Relaxed structures: F-43m CuBr(111)A on P21/m Zn3Mo2O9(001)

8 cells of CuBr(111)A on 2 of Zn3Mo2O9(001), with [10-1] along [100]; the film is strained by +2.9% and −2.9% in the plane and +0.0% along its normal. The learned potential PET-MAD placed the film on the substrate, for up to three pairs of terminations. DFT then relaxed up to 6 Å on each side of the interface, with the rest of the substrate held and the rest of the film rigid, and the same atoms of each slab alone.

The interface (Br56Cu56Mo24O108Zn36), relaxed in r2SCAN+rVV10:
280
Lattice="0 7.7214 0 -14.1818 0 0 0 0 57.6" pbc="T T F"
O -8.866 3.381 7.288
O -1.775 3.381 7.288
Zn -10.638 3.959 7.444
Zn -7.092 3.959 7.446
Zn -3.547 3.959 7.444
Zn -0.001 3.959 7.446
O -12.411 4.559 7.364
O -5.32 4.559 7.364
O -8.87 0.161 8.414
O -1.779 0.161 8.414
Zn -8.865 2.074 8.718
Zn -1.774 2.074 8.718
O -13.85 2.291 8.717
O -10.969 2.291 8.719
O -6.759 2.291 8.717
O -3.878 2.291 8.719
O -10.307 5.458 8.93
O -7.424 5.463 8.924
O -3.216 5.458 8.93
O -0.333 5.463 8.924
Zn -12.412 5.648 8.966
Zn -5.321 5.648 8.966
O -12.409 7.57 9.121
O -5.319 7.57 9.121
Mo -8.867 6.405 9.357
Mo -1.776 6.405 9.357
Mo -12.41 1.564 9.459
Mo -5.319 1.564 9.459
O -8.865 2.199 10.685
O -1.774 2.199 10.685
O -12.408 5.049 10.846
O -5.317 5.049 10.846
O -8.865 6.798 11.067
O -1.774 6.798 11.067
O -12.41 1.802 11.194
O -5.319 1.802 11.194
Mo -8.864 2.426 12.419
Mo -1.773 2.426 12.419
Mo -12.409 5.428 12.556
Mo -5.318 5.428 12.556
O -8.864 4.16 12.713
O -1.773 4.16 12.713
Zn -8.864 6.088 12.887
Zn -1.773 6.088 12.887
O -13.841 6.386 12.996
O -10.976 6.386 12.996
O -6.751 6.386 12.996
O -3.886 6.386 12.996
Zn -12.409 1.994 13.122
Zn -5.318 1.994 13.122
O -10.296 1.674 13.162
O -7.432 1.674 13.162
O -3.205 1.674 13.162
O -0.341 1.674 13.162
O -12.409 3.917 13.465
O -5.318 3.917 13.465
Zn -10.636 0.067 14.643
Zn -7.091 0.067 14.643
Zn -3.545 0.067 14.643
Zn 0 0.067 14.643
O -8.864 7.024 14.597
O -1.773 7.024 14.597
O -12.409 0.83 14.689
O -5.318 0.83 14.689
O -8.864 3.938 15.821
O -1.773 3.938 15.821
O -13.841 6.18 16.124
O -10.977 6.18 16.124
O -6.75 6.18 16.124
O -3.886 6.18 16.124
Zn -8.864 5.861 16.164
Zn -1.773 5.861 16.164
O -10.296 1.468 16.29
O -7.431 1.468 16.29
O -3.205 1.468 16.29
O -0.34 1.468 16.29
Zn -12.409 1.767 16.399
Zn -5.318 1.767 16.399
O -12.409 3.695 16.573
O -5.318 3.695 16.573
Mo -8.864 2.427 16.73
Mo -1.773 2.427 16.73
Mo -12.409 5.428 16.867
Mo -5.318 5.428 16.867
O -8.864 5.999 18.1
O -1.773 5.999 18.1
O -12.409 1.165 18.257
O -5.318 1.165 18.257
O -8.864 2.796 18.448
O -1.773 2.796 18.448
O -12.409 5.683 18.604
O -5.318 5.683 18.604
Mo -8.864 6.253 19.838
Mo -1.773 6.253 19.838
Mo -12.409 1.534 19.975
Mo -5.318 1.534 19.975
O -8.864 0.266 20.132
O -1.773 0.266 20.132
Zn -8.864 2.194 20.305
Zn -1.773 2.194 20.305
O -13.841 2.492 20.415
O -10.976 2.492 20.415
O -6.751 2.492 20.415
O -3.886 2.492 20.415
Zn -12.409 5.821 20.54
Zn -5.318 5.821 20.54
O -10.296 5.502 20.58
O -7.432 5.502 20.58
O -3.205 5.502 20.58
O -0.341 5.502 20.58
O -12.409 0.023 20.883
O -5.318 0.023 20.883
O -8.864 3.13 22.015
O -1.773 3.13 22.015
Zn -10.636 3.894 22.062
Zn -7.091 3.894 22.062
Zn -3.545 3.894 22.062
Zn 0 3.894 22.062
O -12.409 4.658 22.108
O -5.318 4.658 22.108
O -8.864 0.044 23.24
O -1.773 0.044 23.24
O -13.815 2.308 23.504
O -6.727 2.281 23.479
Zn -8.85 1.966 23.573
Zn -1.76 1.967 23.576
O -10.95 2.337 23.593
O -3.866 2.299 23.56
O -10.31 5.304 23.745
O -7.452 5.298 23.715
O -0.333 5.3 23.718
O -3.201 5.295 23.754
Zn -12.413 5.614 23.816
Zn -5.32 5.581 23.833
O -12.367 7.549 23.776
O -5.292 7.516 23.878
Mo -12.398 1.516 24.226
Mo -5.313 1.511 24.229
Mo -8.873 6.266 24.162
Mo -1.764 6.264 24.157
O -8.746 1.965 25.501
O -1.655 2.017 25.5
O -5.416 5.193 25.739
O -12.455 5.465 25.776
O -8.862 6.671 25.873
O -1.725 6.679 25.861
O -12.459 1.618 25.975
O -5.372 1.706 25.968
Mo -8.834 2.328 27.213
Mo -1.746 2.333 27.223
O -8.945 4.079 27.338
O -1.838 4.08 27.407
Mo -5.325 5.417 27.474
Mo -12.451 5.491 27.52
Zn -8.927 5.983 27.696
Zn -1.884 6.004 27.693
O -3.844 6.323 27.845
O -10.302 1.597 27.892
O -3.219 1.601 27.868
Zn -12.351 1.877 27.908
Zn -5.22 1.896 27.897
O -7.337 1.731 28.035
O -12.353 3.827 28.011
O -6.879 6.184 28.042
O -10.911 6.366 28.037
O -0.27 1.693 28.053
O -14.041 6.154 28.069
O -5.186 3.819 28.173
Cu -11.334 7.559 29.519
Cu -7.541 5.707 29.911
Cu -0.551 1.581 30.117
Cu -7.628 1.937 30.07
Cu -0.374 5.897 30.154
Br -5.28 1.465 30.532
Br -2.053 7.493 30.488
Br -12.366 1.658 30.609
Br -1.723 3.703 30.617
Br -8.892 3.854 30.61
Br -8.918 7.622 30.6
Br -12.336 5.489 30.855
Br -5.26 5.617 30.884
Cu -4.136 3.525 30.977
Cu -5.227 1.982 32.949
Cu -1.721 7.538 32.867
Cu -1.906 3.682 33.012
Cu -8.871 3.752 33.002
Cu -8.825 7.598 33.041
Cu -12.399 1.78 33.157
Cu -12.404 5.627 33.26
Cu -5.314 5.706 33.302
Br -3.008 1.705 33.879
Br -10.101 1.814 33.87
Br -13.725 3.672 33.892
Br -6.598 3.724 33.908
Br -10.072 5.683 33.917
Br -2.967 5.664 33.921
Br -13.701 7.581 33.887
Br -6.551 7.705 33.889
Cu -10.148 1.786 36.326
Cu -3.057 1.786 36.326
Cu -13.693 3.716 36.326
Cu -6.602 3.716 36.326
Cu -10.148 5.646 36.326
Cu -3.057 5.646 36.326
Cu -13.693 7.577 36.326
Cu -6.602 7.577 36.326
Br -7.859 1.785 37.138
Br -0.768 1.785 37.138
Br -11.404 3.715 37.138
Br -4.313 3.715 37.138
Br -7.859 5.646 37.138
Br -0.768 5.646 37.138
Br -11.404 7.576 37.138
Br -4.313 7.576 37.138
Cu -7.784 1.786 39.574
Cu -0.693 1.786 39.574
Cu -11.33 3.716 39.574
Cu -4.239 3.716 39.574
Cu -7.784 5.646 39.574
Cu -0.693 5.646 39.574
Cu -11.33 7.577 39.574
Cu -4.239 7.577 39.574
Br -12.586 1.785 40.386
Br -5.495 1.785 40.386
Br -9.041 3.715 40.386
Br -1.95 3.715 40.386
Br -12.586 5.646 40.386
Br -5.495 5.646 40.386
Br -9.041 7.576 40.386
Br -1.95 7.576 40.386
Cu -12.511 1.786 42.822
Cu -5.42 1.786 42.822
Cu -8.966 3.716 42.822
Cu -1.875 3.716 42.822
Cu -12.511 5.646 42.822
Cu -5.42 5.646 42.822
Cu -8.966 7.577 42.822
Cu -1.875 7.577 42.822
Br -10.222 1.785 43.634
Br -3.132 1.785 43.634
Br -13.768 3.715 43.634
Br -6.677 3.715 43.634
Br -10.222 5.646 43.634
Br -3.132 5.646 43.634
Br -13.768 7.576 43.634
Br -6.677 7.576 43.634
Cu -10.148 1.786 46.07
Cu -3.057 1.786 46.07
Cu -13.693 3.716 46.07
Cu -6.602 3.716 46.07
Cu -10.148 5.646 46.07
Cu -3.057 5.646 46.07
Cu -13.693 7.577 46.07
Cu -6.602 7.577 46.07
Br -0.762 1.786 46.824
Br -11.419 3.713 46.798
Br -4.329 3.72 46.798
Br -7.852 5.646 46.824
Br -11.419 7.58 46.798
Br -4.328 7.574 46.798
Br -7.861 1.786 46.855
Br -0.77 5.647 46.855
Cu -2.418 1.788 48.675
Cu -9.509 5.649 48.675
Cu -4.265 0.066 49.248
Cu -11.356 3.927 49.248
Cu -7.744 1.806 49.299
Cu -4.242 3.52 49.25
Cu -0.654 5.666 49.299
Cu -11.333 7.381 49.25
Br -12.563 1.794 49.945
Cu -10.21 1.8 49.885
Br -5.472 5.654 49.945
Cu -3.119 5.66 49.885
Br -1.836 3.641 50.175
Br -8.928 3.813 50.185
Br -8.927 7.501 50.175
Br -1.837 7.674 50.185
Br -5.546 1.798 50.255
Br -12.637 5.658 50.255
